Relaxed structures: P63/mmc Ti(10-11) on Pm-3m CsCl(110)

6 cells of Ti(10-11) on 4 of CsCl(110), with [1-10-1] along [1-11]; the film is strained by +3.3% and −1.3% in the plane and −1.3% along its normal. The learned potential PET-MAD placed the film on the substrate, for up to three pairs of terminations. DFT then relaxed up to 6 Å on each side of the interface, with the rest of the substrate held and the rest of the film rigid, and the same atoms of each slab alone.

The interface (Cl28Cs28Ti72), relaxed in r2SCAN+rVV10:
128
Lattice="4.0925 5.7877 0 -12.2774 5.7877 0 0 0 44.8" pbc="T T F"
Cl -2.046 2.89 6.671
Cs -12.274 5.787 6.65
Cs -8.181 5.787 6.65
Cs -4.089 5.787 6.65
Cs 0.004 5.787 6.65
Cl -10.231 8.677 6.671
Cl -6.138 8.677 6.671
Cl -2.046 8.677 6.671
Cs -4.085 2.9 9.538
Cs 0.008 2.9 9.538
Cl -10.234 5.788 9.517
Cl -6.141 5.788 9.517
Cl -2.049 5.788 9.517
Cl 2.044 5.788 9.517
Cs -8.177 8.688 9.538
Cs -4.085 8.688 9.538
Cs 0 0 12.449
Cl -6.139 2.894 12.449
Cl -2.046 2.894 12.449
Cl 2.046 2.894 12.449
Cs -8.185 5.788 12.449
Cs -4.093 5.788 12.449
Cs 0 5.788 12.449
Cl -6.139 8.681 12.449
Cs -4.093 2.894 15.343
Cs 0 2.894 15.343
Cl -10.231 5.788 15.343
Cl -6.139 5.788 15.343
Cl -2.046 5.788 15.343
Cl 2.046 5.788 15.343
Cs -8.185 8.681 15.343
Cs -4.093 8.681 15.343
Cs 0 0 18.237
Cl -6.139 2.894 18.237
Cl -2.046 2.894 18.237
Cl 2.046 2.894 18.237
Cs -8.185 5.788 18.237
Cs -4.093 5.788 18.237
Cs 0 5.788 18.237
Cl -6.139 8.681 18.237
Cs -4.047 2.86 21.121
Cs 0.033 2.872 21.149
Cl -10.175 5.832 21.062
Cl -6.069 5.774 21.091
Cl -2.023 5.812 21.102
Cl 2.068 5.784 21.087
Cs -4.082 8.73 21.116
Cs -8.13 8.751 21.162
Cs -8.006 6.047 23.944
Cs -0.032 5.495 24.024
Cs -3.999 5.791 23.969
Cs -12.122 5.888 24.009
Cl -2.437 2.763 24.179
Cl -9.994 8.764 24.152
Cl -5.505 8.76 24.228
Cl -6.205 3.334 25.202
Ti -4.203 8.773 26.703
Ti -2.636 2.959 26.775
Ti -9.597 8.763 26.783
Ti -8.938 5.842 27.222
Ti 2.035 5.843 27.227
Ti -3.446 5.875 27.237
Ti -6.304 4.933 27.368
Ti -1.531 7.79 27.354
Ti -6.969 7.861 27.416
Ti -0.088 2.1 27.537
Ti -0.768 4.93 27.534
Ti -7.63 10.682 27.514
Ti -4.292 4.075 29.107
Ti -4.909 6.958 29.135
Ti 0.562 6.979 29.123
Ti -5.634 9.848 29.142
Ti 1.206 4.118 29.184
Ti -10.356 6.934 29.179
Ti -2.975 8.969 29.404
Ti -1.626 3.205 29.513
Ti -8.431 8.964 29.502
Ti -7.665 6.104 29.61
Ti -2.201 6.1 29.629
Ti 3.244 6.103 29.648
Ti 0.338 2.273 31.35
Ti -5.797 5.116 31.344
Ti -1.028 8.069 31.333
Ti -0.338 5.136 31.363
Ti -6.48 8.048 31.35
Ti -7.15 10.908 31.367
Ti -2.417 1.409 31.755
Ti -8.556 4.303 31.755
Ti -3.099 4.303 31.755
Ti 2.357 4.303 31.755
Ti -9.238 7.197 31.755
Ti -3.781 7.197 31.755
Ti -0.49 0.463 33.547
Ti -6.628 3.357 33.547
Ti -1.172 3.357 33.547
Ti -7.311 6.25 33.547
Ti -1.854 6.25 33.547
Ti -7.993 9.144 33.547
Ti -3.934 2.508 33.948
Ti 1.523 2.508 33.948
Ti -10.072 5.402 33.948
Ti -4.616 5.402 33.948
Ti 0.841 5.402 33.948
Ti -5.298 8.296 33.948
Ti -2.009 1.561 35.721
Ti -8.148 4.455 35.721
Ti -2.691 4.455 35.721
Ti 2.766 4.455 35.721
Ti -8.83 7.349 35.721
Ti -3.373 7.349 35.721
Ti -5.479 3.58 36.181
Ti -0.022 3.58 36.181
Ti -11.618 6.473 36.181
Ti -6.161 6.473 36.181
Ti -0.704 6.473 36.181
Ti -6.843 9.367 36.181
Ti -3.459 2.686 37.777
Ti -9.598 5.58 37.777
Ti -4.141 5.58 37.777
Ti 1.315 5.58 37.777
Ti -10.28 8.474 37.777
Ti -4.823 8.474 37.777
Ti -0.785 1.861 38.194
Ti -6.923 4.755 38.194
Ti -1.467 4.755 38.194
Ti -7.605 7.649 38.194
Ti -2.149 7.649 38.194
Ti -8.287 10.542 38.194

The strained slab of P63/mmc Ti(10-11) alone (Ti72), relaxed in r2SCAN+rVV10:
72
Lattice="4.0925 5.7877 0 -12.2774 5.7877 0 0 0 25.6" pbc="T T F"
Ti -2.689 2.99 7.196
Ti -8.828 5.884 7.194
Ti -3.371 5.884 7.194
Ti 2.086 5.884 7.195
Ti -9.511 8.777 7.196
Ti -4.054 8.777 7.196
Ti -0.036 2.029 7.612
Ti -6.174 4.927 7.611
Ti -0.717 4.926 7.611
Ti -6.857 7.817 7.611
Ti -1.399 7.818 7.611
Ti -7.538 10.714 7.611
Ti -4.149 4.14 9.278
Ti 1.308 4.14 9.278
Ti -10.287 7.035 9.278
Ti -4.831 7.034 9.278
Ti 0.626 7.035 9.278
Ti -5.513 9.927 9.278
Ti -1.465 3.194 9.706
Ti -7.605 6.087 9.706
Ti -2.147 6.088 9.706
Ti 3.309 6.087 9.706
Ti -8.287 8.982 9.706
Ti -2.83 8.982 9.706
Ti 0.432 2.26 11.501
Ti -5.707 5.154 11.501
Ti -0.25 5.154 11.501
Ti -6.389 8.047 11.501
Ti -0.932 8.048 11.501
Ti -7.07 10.941 11.501
Ti -2.329 1.399 11.9
Ti -8.467 4.293 11.9
Ti -3.011 4.293 11.9
Ti 2.446 4.293 11.9
Ti -9.149 7.186 11.9
Ti -3.693 7.186 11.9
Ti -0.401 0.452 13.692
Ti -6.54 3.346 13.692
Ti -1.083 3.346 13.692
Ti -7.222 6.24 13.692
Ti -1.765 6.24 13.692
Ti -7.904 9.133 13.692
Ti -3.845 2.498 14.094
Ti 1.612 2.498 14.094
Ti -9.984 5.391 14.094
Ti -4.527 5.391 14.094
Ti 0.93 5.391 14.094
Ti -5.209 8.285 14.094
Ti -1.92 1.55 15.866
Ti -8.059 4.444 15.866
Ti -2.602 4.444 15.866
Ti 2.854 4.444 15.866
Ti -8.741 7.338 15.866
Ti -3.284 7.338 15.866
Ti -5.39 3.569 16.326
Ti 0.066 3.569 16.326
Ti -11.529 6.463 16.326
Ti -6.072 6.463 16.326
Ti -0.616 6.463 16.326
Ti -6.754 9.357 16.326
Ti -3.371 2.675 17.922
Ti -9.509 5.569 17.922
Ti -4.053 5.569 17.922
Ti 1.404 5.569 17.922
Ti -10.191 8.463 17.922
Ti -4.735 8.463 17.922
Ti -0.696 1.85 18.339
Ti -6.835 4.744 18.339
Ti -1.378 4.744 18.339
Ti -7.517 7.638 18.339
Ti -2.06 7.638 18.339
Ti -8.199 10.532 18.339
